Relaxed structures from a DFT study of SiHI3 adsorbed on Si-terminated NiSi2(111)

They can include metastable forms and reference structures, such as a clean host or a free molecule. Learned potentials proposed many of the starting structures, and made any amorphous part.

A slab (HI3Ni36Si73), relaxed in rev-vdW-DF2 with the first 54 atoms held:
113
Lattice="11.5344 0 0 -5.7672 9.9891 0 0 0 30" pbc="T T F"
Si 0 2.22 6
Si 3.845 2.22 6
Si 7.69 2.22 6
Si -1.922 5.55 6
Si 1.922 5.55 6
Si 5.767 5.55 6
Si -3.845 8.879 6
Si 0 8.879 6
Si 3.845 8.879 6
Ni 1.922 1.11 6.785
Ni 5.767 1.11 6.785
Ni 9.612 1.11 6.785
Ni 0 4.44 6.785
Ni 3.845 4.44 6.785
Ni 7.69 4.44 6.785
Ni -1.922 7.769 6.785
Ni 1.922 7.769 6.785
Ni 5.767 7.769 6.785
Si 0 0 7.57
Si 3.845 0 7.57
Si 7.69 0 7.57
Si -1.922 3.33 7.57
Si 1.922 3.33 7.57
Si 5.767 3.33 7.57
Si -3.845 6.659 7.57
Si 0 6.659 7.57
Si 3.845 6.659 7.57
Si 1.922 1.11 9.139
Si 5.767 1.11 9.139
Si 9.612 1.11 9.139
Si 0 4.44 9.139
Si 3.845 4.44 9.139
Si 7.69 4.44 9.139
Si -1.922 7.769 9.139
Si 1.922 7.769 9.139
Si 5.767 7.769 9.139
Ni 0 0 9.924
Ni 3.845 0 9.924
Ni 7.69 0 9.924
Ni -1.922 3.33 9.924
Ni 1.922 3.33 9.924
Ni 5.767 3.33 9.924
Ni -3.845 6.659 9.924
Ni 0 6.659 9.924
Ni 3.845 6.659 9.924
Si 0 2.22 10.709
Si 3.845 2.22 10.709
Si 7.69 2.22 10.709
Si -1.922 5.55 10.709
Si 1.922 5.55 10.709
Si 5.767 5.55 10.709
Si -3.845 8.879 10.709
Si 0 8.879 10.709
Si 3.845 8.879 10.709
Si -1.889 3.311 12.272
Si 1.956 3.312 12.272
Si 5.801 3.311 12.268
Si -3.81 6.64 12.272
Si 0.034 6.64 12.272
Si 3.877 6.64 12.272
Si -5.734 9.97 12.274
Si -1.888 9.969 12.272
Si 1.955 9.969 12.272
Ni 0.036 2.2 13.063
Ni 3.882 2.2 13.061
Ni 7.724 2.2 13.061
Ni -1.886 5.529 13.067
Ni 1.958 5.529 13.067
Ni 5.803 5.527 13.061
Ni -3.807 8.858 13.063
Ni 0.036 8.858 13.067
Ni 3.88 8.858 13.063
Si 1.962 1.088 13.846
Si 9.649 1.089 13.846
Si 5.806 7.746 13.846
Si 5.806 1.089 13.853
Si 0.039 4.417 13.856
Si 3.884 4.417 13.853
Si 7.728 4.417 13.853
Si -1.884 7.747 13.856
Si 1.961 7.747 13.856
Si 0.055 2.188 15.445
Si 3.902 2.19 15.439
Si 7.741 2.19 15.44
Si -1.866 5.519 15.448
Si 1.976 5.519 15.448
Si 5.822 5.515 15.439
Si -3.79 8.848 15.445
Si 0.055 8.846 15.448
Si 3.9 8.848 15.445
Ni 1.98 1.08 16.146
Ni 9.664 1.08 16.146
Ni 5.822 7.735 16.146
Ni 5.822 1.079 16.16
Ni 0.055 4.407 16.164
Ni 3.9 4.408 16.16
Ni 7.744 4.408 16.16
Ni -1.867 7.738 16.164
Ni 1.978 7.738 16.165
Si -1.871 3.295 16.884
Si 1.98 3.294 16.883
Si 5.822 3.299 16.887
Si -3.795 6.628 16.884
Si 0.054 6.628 16.896
Si 3.905 6.627 16.883
Si -5.713 9.958 16.889
Si -1.87 9.962 16.884
Si 1.978 9.963 16.884
I 0.065 2.29 20.159
I -3.689 8.789 20.159
I 3.816 8.79 20.161
Si -5.703 9.953 20.949
H -5.701 9.954 22.434

A slab (HI3Ni36Si73), relaxed in rev-vdW-DF2 with the first 54 atoms held:
113
Lattice="11.5344 0 0 -5.7672 9.9891 0 0 0 30" pbc="T T F"
Si 0 2.22 6
Si 3.845 2.22 6
Si 7.69 2.22 6
Si -1.922 5.55 6
Si 1.922 5.55 6
Si 5.767 5.55 6
Si -3.845 8.879 6
Si 0 8.879 6
Si 3.845 8.879 6
Ni 1.922 1.11 6.785
Ni 5.767 1.11 6.785
Ni 9.612 1.11 6.785
Ni 0 4.44 6.785
Ni 3.845 4.44 6.785
Ni 7.69 4.44 6.785
Ni -1.922 7.769 6.785
Ni 1.922 7.769 6.785
Ni 5.767 7.769 6.785
Si 0 0 7.57
Si 3.845 0 7.57
Si 7.69 0 7.57
Si -1.922 3.33 7.57
Si 1.922 3.33 7.57
Si 5.767 3.33 7.57
Si -3.845 6.659 7.57
Si 0 6.659 7.57
Si 3.845 6.659 7.57
Si 1.922 1.11 9.139
Si 5.767 1.11 9.139
Si 9.612 1.11 9.139
Si 0 4.44 9.139
Si 3.845 4.44 9.139
Si 7.69 4.44 9.139
Si -1.922 7.769 9.139
Si 1.922 7.769 9.139
Si 5.767 7.769 9.139
Ni 0 0 9.924
Ni 3.845 0 9.924
Ni 7.69 0 9.924
Ni -1.922 3.33 9.924
Ni 1.922 3.33 9.924
Ni 5.767 3.33 9.924
Ni -3.845 6.659 9.924
Ni 0 6.659 9.924
Ni 3.845 6.659 9.924
Si 0 2.22 10.709
Si 3.845 2.22 10.709
Si 7.69 2.22 10.709
Si -1.922 5.55 10.709
Si 1.922 5.55 10.709
Si 5.767 5.55 10.709
Si -3.845 8.879 10.709
Si 0 8.879 10.709
Si 3.845 8.879 10.709
Si -1.889 3.31 12.272
Si 1.956 3.311 12.273
Si 5.801 3.31 12.272
Si -3.811 6.64 12.272
Si 0.034 6.64 12.271
Si 3.879 6.64 12.271
Si -5.734 9.969 12.273
Si -1.888 9.969 12.273
Si 1.956 9.97 12.271
Ni 0.036 2.199 13.063
Ni 3.882 2.199 13.063
Ni 7.726 2.2 13.064
Ni -1.887 5.528 13.064
Ni 1.959 5.53 13.061
Ni 5.804 5.528 13.064
Ni -3.808 8.858 13.063
Ni 0.038 8.857 13.061
Ni 3.88 8.857 13.061
Si 1.961 1.088 13.851
Si 5.806 1.086 13.851
Si 9.651 1.086 13.852
Si 0.04 4.418 13.852
Si 3.883 4.418 13.851
Si 7.728 4.417 13.854
Si -1.883 7.747 13.851
Si 1.961 7.747 13.855
Si 5.805 7.747 13.851
Si 0.053 2.189 15.448
Si 3.901 2.189 15.448
Si 7.745 2.189 15.446
Si -1.868 5.517 15.446
Si 1.977 5.521 15.442
Si 5.822 5.518 15.446
Si -3.79 8.846 15.448
Si 0.058 8.846 15.442
Si 3.897 8.847 15.442
Ni 1.978 1.078 16.155
Ni 5.824 1.076 16.153
Ni 9.665 1.077 16.153
Ni 0.055 4.41 16.153
Ni 3.898 4.41 16.153
Ni 7.744 4.408 16.159
Ni -1.865 7.737 16.153
Ni 1.977 7.737 16.162
Ni 5.819 7.737 16.153
Si -1.869 3.299 16.891
Si 1.976 3.301 16.889
Si 5.821 3.298 16.89
Si -3.79 6.628 16.89
Si 0.054 6.628 16.89
Si 3.9 6.628 16.889
Si -5.716 9.957 16.889
Si -1.865 9.956 16.888
Si 1.977 9.958 16.89
I -0.039 2.242 20.101
I 3.995 2.242 20.105
I -3.789 8.738 20.105
Si 1.977 1.078 20.892
H 1.975 1.079 22.377

A slab (HI3Ni36Si73), relaxed in rev-vdW-DF2 with the first 54 atoms held:
113
Lattice="11.5344 0 0 -5.7672 9.9891 0 0 0 30" pbc="T T F"
Si 0 2.22 6
Si 3.845 2.22 6
Si 7.69 2.22 6
Si -1.922 5.55 6
Si 1.922 5.55 6
Si 5.767 5.55 6
Si -3.845 8.879 6
Si 0 8.879 6
Si 3.845 8.879 6
Ni 1.922 1.11 6.785
Ni 5.767 1.11 6.785
Ni 9.612 1.11 6.785
Ni 0 4.44 6.785
Ni 3.845 4.44 6.785
Ni 7.69 4.44 6.785
Ni -1.922 7.769 6.785
Ni 1.922 7.769 6.785
Ni 5.767 7.769 6.785
Si 0 0 7.57
Si 3.845 0 7.57
Si 7.69 0 7.57
Si -1.922 3.33 7.57
Si 1.922 3.33 7.57
Si 5.767 3.33 7.57
Si -3.845 6.659 7.57
Si 0 6.659 7.57
Si 3.845 6.659 7.57
Si 1.922 1.11 9.139
Si 5.767 1.11 9.139
Si 9.612 1.11 9.139
Si 0 4.44 9.139
Si 3.845 4.44 9.139
Si 7.69 4.44 9.139
Si -1.922 7.769 9.139
Si 1.922 7.769 9.139
Si 5.767 7.769 9.139
Ni 0 0 9.924
Ni 3.845 0 9.924
Ni 7.69 0 9.924
Ni -1.922 3.33 9.924
Ni 1.922 3.33 9.924
Ni 5.767 3.33 9.924
Ni -3.845 6.659 9.924
Ni 0 6.659 9.924
Ni 3.845 6.659 9.924
Si 0 2.22 10.709
Si 3.845 2.22 10.709
Si 7.69 2.22 10.709
Si -1.922 5.55 10.709
Si 1.922 5.55 10.709
Si 5.767 5.55 10.709
Si -3.845 8.879 10.709
Si 0 8.879 10.709
Si 3.845 8.879 10.709
Si -1.889 3.31 12.271
Si 1.955 3.31 12.273
Si 5.801 3.31 12.273
Si -3.812 6.64 12.272
Si 0.033 6.64 12.272
Si 3.878 6.64 12.273
Si -5.734 9.97 12.271
Si -1.889 9.97 12.272
Si 1.956 9.97 12.271
Ni 0.034 2.198 13.061
Ni 3.881 2.198 13.064
Ni 7.727 2.198 13.061
Ni -1.887 5.529 13.064
Ni 1.958 5.529 13.063
Ni 5.804 5.529 13.064
Ni -3.808 8.858 13.065
Ni 0.035 8.858 13.064
Ni 3.881 8.86 13.061
Si 1.959 1.088 13.851
Si 5.807 1.088 13.851
Si 9.65 1.088 13.855
Si 0.038 4.416 13.852
Si 3.883 4.418 13.852
Si 7.728 4.416 13.851
Si -1.884 7.747 13.854
Si 1.961 7.748 13.852
Si 5.804 7.748 13.851
Si 0.051 2.187 15.442
Si 3.899 2.187 15.447
Si 7.747 2.186 15.441
Si -1.868 5.519 15.446
Si 1.975 5.519 15.448
Si 5.823 5.519 15.448
Si -3.791 8.848 15.446
Si 0.054 8.848 15.446
Si 3.899 8.851 15.442
Ni 1.974 1.078 16.154
Ni 5.824 1.078 16.153
Ni 9.667 1.078 16.162
Ni 0.053 4.407 16.153
Ni 3.9 4.408 16.156
Ni 7.746 4.406 16.153
Ni -1.868 7.738 16.158
Ni 1.977 7.74 16.153
Ni 5.82 7.74 16.154
Si -1.869 3.299 16.89
Si 1.973 3.297 16.888
Si 5.824 3.297 16.887
Si -3.791 6.628 16.89
Si 0.053 6.629 16.89
Si 3.898 6.631 16.888
Si -5.713 9.958 16.889
Si -1.868 9.958 16.889
Si 1.976 9.958 16.889
I 3.901 2.077 20.098
I 1.887 5.574 20.103
I 5.922 5.568 20.094
Si 3.904 4.406 20.887
H 3.906 4.406 22.372

A slab (HI3Ni36Si73), relaxed in rev-vdW-DF2 with the first 54 atoms held:
113
Lattice="11.5344 0 0 -5.7672 9.9891 0 0 0 30" pbc="T T F"
Si 0 2.22 6
Si 3.845 2.22 6
Si 7.69 2.22 6
Si -1.922 5.55 6
Si 1.922 5.55 6
Si 5.767 5.55 6
Si -3.845 8.879 6
Si 0 8.879 6
Si 3.845 8.879 6
Ni 1.922 1.11 6.785
Ni 5.767 1.11 6.785
Ni 9.612 1.11 6.785
Ni 0 4.44 6.785
Ni 3.845 4.44 6.785
Ni 7.69 4.44 6.785
Ni -1.922 7.769 6.785
Ni 1.922 7.769 6.785
Ni 5.767 7.769 6.785
Si 0 0 7.57
Si 3.845 0 7.57
Si 7.69 0 7.57
Si -1.922 3.33 7.57
Si 1.922 3.33 7.57
Si 5.767 3.33 7.57
Si -3.845 6.659 7.57
Si 0 6.659 7.57
Si 3.845 6.659 7.57
Si 1.922 1.11 9.139
Si 5.767 1.11 9.139
Si 9.612 1.11 9.139
Si 0 4.44 9.139
Si 3.845 4.44 9.139
Si 7.69 4.44 9.139
Si -1.922 7.769 9.139
Si 1.922 7.769 9.139
Si 5.767 7.769 9.139
Ni 0 0 9.924
Ni 3.845 0 9.924
Ni 7.69 0 9.924
Ni -1.922 3.33 9.924
Ni 1.922 3.33 9.924
Ni 5.767 3.33 9.924
Ni -3.845 6.659 9.924
Ni 0 6.659 9.924
Ni 3.845 6.659 9.924
Si 0 2.22 10.709
Si 3.845 2.22 10.709
Si 7.69 2.22 10.709
Si -1.922 5.55 10.709
Si 1.922 5.55 10.709
Si 5.767 5.55 10.709
Si -3.845 8.879 10.709
Si 0 8.879 10.709
Si 3.845 8.879 10.709
Si -1.889 3.309 12.272
Si 1.958 3.309 12.272
Si 5.8 3.309 12.272
Si -3.812 6.64 12.272
Si 0.035 6.64 12.272
Si 3.879 6.639 12.271
Si -5.733 9.97 12.271
Si -1.889 9.971 12.272
Si 1.955 9.969 12.271
Ni 0.038 2.198 13.065
Ni 3.882 2.199 13.069
Ni 7.725 2.197 13.063
Ni -1.886 5.528 13.059
Ni 1.961 5.528 13.063
Ni 5.803 5.528 13.065
Ni -3.809 8.86 13.063
Ni 0.036 8.859 13.065
Ni 3.881 8.858 13.063
Si 0.04 4.418 13.848
Si 7.729 4.416 13.848
Si -1.885 7.747 13.848
Si 1.962 1.087 13.856
Si 5.806 1.087 13.856
Si 9.651 1.087 13.851
Si 3.884 4.417 13.857
Si 1.962 7.747 13.851
Si 5.806 7.747 13.851
Si 0.058 2.186 15.445
Si 7.741 2.184 15.442
Si -1.867 5.518 15.433
Si 1.983 5.517 15.442
Si 5.819 5.516 15.445
Si 3.899 8.848 15.442
Si -3.792 8.852 15.442
Si 0.054 8.851 15.445
Si 3.9 2.188 15.454
Ni 1.977 1.078 16.166
Ni 5.822 1.077 16.166
Ni 9.667 1.076 16.156
Ni 0.057 4.409 16.151
Ni 3.901 4.408 16.166
Ni 7.745 4.406 16.151
Ni -1.869 7.738 16.152
Ni 1.979 7.739 16.155
Ni 5.819 7.739 16.155
Si -1.868 3.292 16.873
Si 1.973 3.301 16.895
Si 5.826 3.3 16.895
Si -3.796 6.631 16.873
Si 0.061 6.631 16.873
Si 3.899 6.63 16.89
Si -5.714 9.957 16.89
Si -1.868 9.953 16.895
Si 1.979 9.956 16.889
H -1.865 5.515 18.526
Si -1.869 5.517 20.013
I -1.063 3.317 20.744
I 7.354 5.919 20.734
I -0.369 7.318 20.741
